Relaxed surfaces of Ti3Sb6Pd6Sr2Ca (P3m1)

Miller indices refer to the conventional cell with roughly a = 4.5 Å, c = 23.3 Å. A slab's termination, or an adsorbate's site, needn't be the most stable one. Unless it was free, the lattice is the bulk crystal's, which may come from another functional.

A (0001) slab (1 Ca, 6 Pd, 6 Sb, 2 Sr and 3 Ti atoms), relaxed in r2SCAN with the first 10 atoms held:
18
Lattice="4.493 0 0 -2.2465 3.891 0 0 0 36.8703" pbc="T T F"
Pd 0 2.594 11.979
Ca 2.246 1.297 13.218
Sb 0 2.594 15.177
Pd 2.246 1.297 16.165
Ti 0 0 16.962
Sb 2.246 1.297 18.804
Pd 0 0 19.394
Sr 0 2.594 21.069
Sb 0 0 23.316
Pd 0 2.594 24.266
Sb 2.246 1.297 7.859
Pd 0 0 8.639
Ti 0 2.594 9.441
Sb 0 0 11.234
Ti 2.246 1.297 25.04
Sb 0 2.594 26.915
Pd 2.246 1.297 27.525
Sr 0 0 29.171

A (0001) slab (1 Ca, 6 Pd, 6 Sb, 2 Sr and 3 Ti atoms), relaxed in r2SCAN with the first 9 atoms held:
18
Lattice="4.493 0 0 -2.2465 3.891 0 0 0 36.8777" pbc="T T F"
Sr 0 0 13.555
Sb 2.246 1.297 15.808
Pd 0 0 16.75
Ti 0 2.594 17.576
Sb 0 0 19.365
Pd 0 2.594 20.088
Ca 2.246 1.297 21.326
Sb 0 2.594 23.286
Pd 2.246 1.297 24.273
Sb 0 0 7.866
Pd 0 2.594 8.676
Ti 2.246 1.297 9.444
Sb 0 2.594 11.286
Pd 2.246 1.297 11.914
Ti 0 0 25.048
Sb 2.246 1.297 26.924
Pd 0 0 27.53
Sr 0 2.594 29.181

A (10-14) slab (4 Ca, 24 Pd, 24 Sb, 8 Sr and 12 Ti atoms), relaxed in r2SCAN with the first 30 atoms held:
72
Lattice="4.493 0 0 0 28.3739 0 0 0 28.2867" pbc="T T F"
Sb 2.246 17.818 12.401
Ti 0 15.566 12.475
Sb 2.246 27.437 12.507
Sb 2.246 8.661 12.599
Ca 0 11.013 12.59
Sb 2.246 13.362 12.581
Sr 0 20.423 12.559
Ti 0 25.186 12.581
Sr 0 1.669 12.665
Ti 0 6.454 12.702
Sb 2.246 23.013 12.707
Sb 2.246 4.265 12.817
Pd 0 17.6 13.809
Pd 0 27.222 13.917
Pd 0 8.554 14.08
Pd 0 13.477 14.207
Pd 0 23.096 14.313
Pd 0 4.34 14.418
Ti 2.246 13.432 15.728
Sb 0 15.684 15.655
Ca 2.246 8.878 15.844
Sb 0 11.228 15.834
Sr 2.246 18.289 15.813
Ti 2.246 23.051 15.835
Sb 0 25.303 15.76
Sb 0 6.527 15.852
Sr 2.246 27.908 15.919
Ti 2.246 4.32 15.956
Sb 0 20.879 15.96
Sb 0 2.13 16.07
Pd 0 17.692 8.198
Pd 0 27.297 8.293
Pd 0 8.46 8.368
Sr 2.246 22.616 9.044
Ca 2.246 13.154 9.094
Sb 0 20.143 9.051
Sb 0 1.373 9.15
Sr 2.246 3.847 9.151
Sb 0 10.891 9.261
Sb 0 15.404 9.429
Ti 2.246 17.764 9.496
Sb 0 25.013 9.537
Ti 2.246 27.365 9.592
Sb 0 6.226 9.667
Ti 2.246 8.652 9.684
Pd 2.246 19.917 10.599
Pd 2.246 1.144 10.698
Pd 2.246 10.857 10.883
Pd 2.246 15.56 11.034
Pd 2.246 25.188 11.132
Pd 2.246 6.435 11.242
Pd 2.246 15.399 17.158
Pd 2.246 25.021 17.264
Pd 2.246 6.368 17.396
Pd 2.246 11.428 17.351
Pd 2.246 21.044 17.459
Pd 2.246 2.296 17.559
Ti 0 11.108 18.791
Ti 0 20.723 18.907
Ti 0 1.987 19.007
Sb 2.246 9.257 19.097
Sb 2.246 13.491 19.074
Sb 2.246 4.364 19.245
Ca 0 6.904 19.2
Sr 0 16.269 19.155
Sb 2.246 18.905 19.232
Sb 2.246 23.114 19.175
Sb 2.246 0.165 19.338
Sr 0 25.895 19.262
Pd 0 13.007 20.262
Pd 0 3.925 20.448
Pd 0 22.636 20.366

A (10-13) slab (3 Ca, 18 Pd, 18 Sb, 6 Sr and 9 Ti atoms), relaxed in r2SCAN with the first 23 atoms held:
54
Lattice="4.493 0 0 2.2465 26.4405 0 0 0 27.1299" pbc="T T F"
Pd 2.246 6.589 11.37
Ti 4.493 21.285 11.373
Sb 2.246 19.111 11.749
Ca 4.493 16.781 12.048
Pd 2.246 2.543 12.27
Sb 2.246 14.448 12.346
Pd 4.493 23.468 12.447
Ti 4.493 12.271 12.72
Sb 2.246 10.112 13.103
Sr 4.493 7.517 13.272
Pd 4.493 19.425 13.349
Sb 2.246 4.912 13.436
Ti 4.493 2.686 13.786
Pd 4.493 14.524 13.829
Sb 2.246 0.546 14.179
Sr 2.246 24.398 14.351
Sb 4.493 21.793 14.514
Pd 4.493 10.384 14.683
Pd 4.493 4.871 14.861
Ti 2.246 19.567 14.865
Sb 4.493 17.393 15.241
Ca 2.246 15.063 15.539
Pd 4.493 0.826 15.762
Pd 4.493 13.742 8.165
Ca 2.246 18.515 8.278
Sb 4.493 20.727 8.56
Sb 4.493 16.27 8.776
Pd 4.493 4.189 9.208
Ti 2.246 14.078 9.449
Sr 2.246 9.204 9.572
Sb 4.493 11.675 9.728
Sb 4.493 6.734 9.793
Pd 2.246 21.058 10.007
Pd 2.246 16.398 10.367
Ti 2.246 4.385 10.483
Sr 4.493 26.019 10.644
Sb 4.493 2.074 10.748
Sb 2.246 23.543 10.975
Pd 2.246 12.074 11.272
Sb 4.493 12.694 15.96
Ti 2.246 10.271 16.071
Pd 2.246 21.733 16.116
Sb 4.493 8.484 16.635
Pd 2.246 17.994 16.686
Ti 4.493 19.846 16.688
Sr 2.246 5.914 16.839
Sb 4.493 3.194 17.033
Ti 2.246 0.801 17.159
Pd 2.246 12.398 17.217
Sb 2.246 25.498 17.791
Sr 4.493 23.084 18.096
Pd 2.246 2.912 18.305
Sb 2.246 20.155 18.32
Pd 4.493 20.345 19.444

A (10-12) slab (3 Ca, 18 Pd, 18 Sb, 6 Sr and 9 Ti atoms), relaxed in r2SCAN with the first 21 atoms held:
54
Lattice="4.493 0 0 0 24.9679 0 0 0 27.6717" pbc="T T F"
Pd 2.246 4.108 11.631
Ti 2.246 21.328 11.819
Sr 0 9.173 11.927
Sb 2.246 6.616 12.453
Sb 0 19.228 12.495
Pd 2.246 23.639 12.577
Pd 0 12.209 12.923
Ti 0 4.462 13.112
Ca 2.246 16.962 13.117
Sb 0 14.694 13.738
Sb 2.246 2.397 13.8
Pd 0 6.776 13.871
Pd 2.246 19.762 14.035
Sr 0 24.826 14.332
Ti 2.246 12.59 14.413
Sb 2.246 22.27 14.858
Sb 0 10.506 15.094
Pd 2.246 14.976 15.196
Pd 0 2.896 15.328
Ti 0 20.115 15.516
Sr 2.246 7.96 15.624
Sr 2.246 10.379 7.932
Sb 0 12.795 8.08
Pd 0 5.367 8.395
Sb 0 7.967 8.613
Sb 2.246 20.31 9.131
Ca 0 18.078 9.155
Pd 2.246 13.334 9.433
Ti 2.246 5.783 9.627
Sb 2.246 15.912 10.049
Sb 0 3.467 10.186
Pd 2.246 8.137 10.163
Sr 2.246 0.963 10.447
Pd 0 20.897 10.488
Ti 0 13.842 10.744
Sb 0 23.498 11.105
Sb 2.246 11.657 11.457
Pd 0 16.296 11.504
Sb 2.246 17.977 16.213
Sb 0 5.387 16.266
Pd 2.246 11.105 16.531
Pd 0 22.434 16.454
Ti 2.246 3.053 16.712
Ca 0 15.77 16.908
Ti 2.246 20.63 17.28
Pd 0 18.816 17.544
Sb 0 1.409 17.576
Pd 2.246 5.287 17.576
Ti 0 11.665 17.662
Sb 2.246 13.543 17.656
Sr 2.246 24.04 18.224
Sb 0 21.18 18.854
Pd 0 13.674 19.009
Pd 2.246 21.519 19.94
